Relaxed surfaces of La2CrO6 (C2/c)

Miller indices refer to the conventional cell with roughly a = 14.7 Å, b = 4.3 Å, c = 8.5 Å, beta = 107.0°. A slab's termination, or an adsorbate's site, needn't be the most stable one. Unless it was free, the lattice is the bulk crystal's, which may come from another functional.

A (310) slab with H added as an adsorbate (6 Cr, 1 H, 12 La and 36 O atoms, net moment 1 μB), relaxed in r2SCAN with the first 17 atoms held:
55
Lattice="8.4471 0 0 2.1461 9.548 0 0 0 24.9274" pbc="T T F"
O 2.032 1.091 6.614
O 9.779 8.53 7.122
O 7.156 8.401 7.154
O 6.206 1.29 7.323
O 2.141 4.182 7.276
O 6.36 4.124 7.561
Cr 8.438 9.251 7.721
O 4.243 8.139 7.789
Cr 2.079 0.242 7.97
La 4.211 3.214 8.008
La 8.525 3.298 8.018
La 2.193 6.365 8.127
La 6.297 6.332 8.273
O 3.424 0.756 8.808
O 0.772 0.716 8.868
O 8.498 5.548 8.898
O 4.208 5.412 8.978
O 8.479 9.116 9.384
O 2.058 3.577 10.058
O 4.987 2.39 10.257
O 7.712 2.386 10.306
O 2.136 7.093 10.392
O 6.348 7.285 10.406
Cr 6.342 3.06 11.031
O 6.367 4.728 11.051
La 6.433 9.537 11.086
La 10.506 9.452 11.092
La 8.444 6.318 11.193
La 4.239 6.295 11.268
Cr 2.1 3.328 11.665
O 4.237 8.622 11.777
O 2.098 1.742 12.035
O 8.469 8.6 12.032
O 3.476 3.994 12.317
O 9.227 4.033 12.388
O 6.291 2.553 12.681
O 2.409 6.925 13.467
O 4.237 0.348 13.591
O 8.398 0.395 13.585
O 7.799 6.26 13.577
O 5.165 6.45 13.556
La 4.246 8.948 14.091
La 8.13 2.545 14.31
La 4.445 2.606 14.344
La 8.479 8.84 14.324
Cr 6.46 6.083 14.505
O 6.364 4.512 15.037
Cr 2.464 6.36 15.042
O 2.883 4.773 15.136
O 6.306 1.551 15.205
O 2.076 1.759 15.18
O 6.552 7.275 15.601
O 9.464 6.698 15.698
O 3.551 7.353 15.787
H 2.089 1.889 16.136

A (310) slab with H added as an adsorbate (6 Cr, 1 H, 12 La and 36 O atoms, net moment 1 μB), relaxed in r2SCAN with the first 17 atoms held:
55
Lattice="8.4471 0 0 2.1461 9.548 0 0 0 24.9274" pbc="T T F"
O 2.032 1.091 6.614
O 9.779 8.53 7.122
O 7.156 8.401 7.154
O 6.206 1.29 7.323
O 2.141 4.182 7.276
O 6.36 4.124 7.561
Cr 8.438 9.251 7.721
O 4.243 8.139 7.789
Cr 2.079 0.242 7.97
La 4.211 3.214 8.008
La 8.525 3.298 8.018
La 2.193 6.365 8.127
La 6.297 6.332 8.273
O 3.424 0.756 8.808
O 0.772 0.716 8.868
O 8.498 5.548 8.898
O 4.208 5.412 8.978
O 8.473 9.099 9.377
O 1.979 3.448 9.816
O 5.012 2.349 10.353
O 7.658 2.3 10.38
O 2.192 7.065 10.392
O 6.31 7.18 10.448
O 6.373 4.571 10.95
Cr 6.341 2.95 11.11
La 2.14 9.383 11.148
La 6.317 9.435 11.093
La 8.512 6.281 11.204
La 4.219 6.143 11.351
Cr 1.968 3.173 11.454
O 1.957 1.5 11.693
O 4.258 8.396 12.028
O 8.455 8.659 11.979
O 3.377 3.829 12.19
O 9.099 3.915 12.284
O 6.308 2.539 12.71
O 2.004 6.704 13.21
O 7.403 6.414 13.337
O 4.212 0.48 13.533
O 8.325 0.421 13.661
O 4.98 5.425 13.817
La 4.054 2.792 14.243
La 8.363 8.949 14.213
La 4.233 9.125 14.23
La 8.466 2.71 14.317
Cr 6.37 5.968 14.532
Cr 2.059 6.314 14.822
O 2.069 1.848 14.884
O 2.166 4.674 15.008
O 6.209 1.743 15.378
O 7.008 4.719 15.372
O 6.108 7.369 15.351
O 9.152 6.93 15.505
O 3.303 7.139 15.489
H 6.217 1.84 16.336

A (310) slab (6 Cr, 12 La and 36 O atoms), relaxed in r2SCAN with the first 17 atoms held:
54
Lattice="8.4471 0 0 2.1461 9.548 0 0 0 24.9274" pbc="T T F"
O 2.032 1.091 6.614
O 9.779 8.53 7.122
O 7.156 8.401 7.154
O 6.206 1.29 7.323
O 2.141 4.182 7.276
O 6.36 4.124 7.561
Cr 8.438 9.251 7.721
O 4.243 8.139 7.789
Cr 2.079 0.242 7.97
La 4.211 3.214 8.008
La 8.525 3.298 8.018
La 2.193 6.365 8.127
La 6.297 6.332 8.273
O 3.424 0.756 8.808
O 0.772 0.716 8.868
O 8.498 5.548 8.898
O 4.208 5.412 8.978
O 8.466 9.115 9.384
O 2.074 3.525 9.843
O 7.68 2.323 10.269
O 5.012 2.357 10.275
O 2.145 7.076 10.367
O 6.337 7.176 10.483
O 6.382 4.597 10.85
Cr 6.36 2.977 11.002
La 6.383 9.438 11.08
La 10.536 9.368 11.134
La 4.196 6.205 11.341
La 8.488 6.273 11.288
Cr 2.073 3.118 11.42
O 2.051 1.499 11.573
O 4.243 8.466 11.937
O 3.418 3.74 12.147
O 8.434 8.566 12.055
O 9.198 3.771 12.151
O 6.359 2.568 12.578
O 2.111 6.529 13.039
O 4.224 0.683 13.445
O 8.382 0.547 13.525
O 5.009 5.337 13.615
O 7.661 5.376 13.556
La 4.282 9.31 14.148
La 8.386 9.28 14.295
La 8.355 2.799 14.403
La 4.221 2.881 14.413
Cr 6.353 5.853 14.453
O 6.335 7.503 14.633
Cr 2.139 6.393 14.702
O 2.071 1.971 14.861
O 6.291 1.916 15.145
O 2.225 4.806 15.1
O 9.244 7.113 15.302
O 3.42 7.245 15.269
O 6.398 5.007 15.81
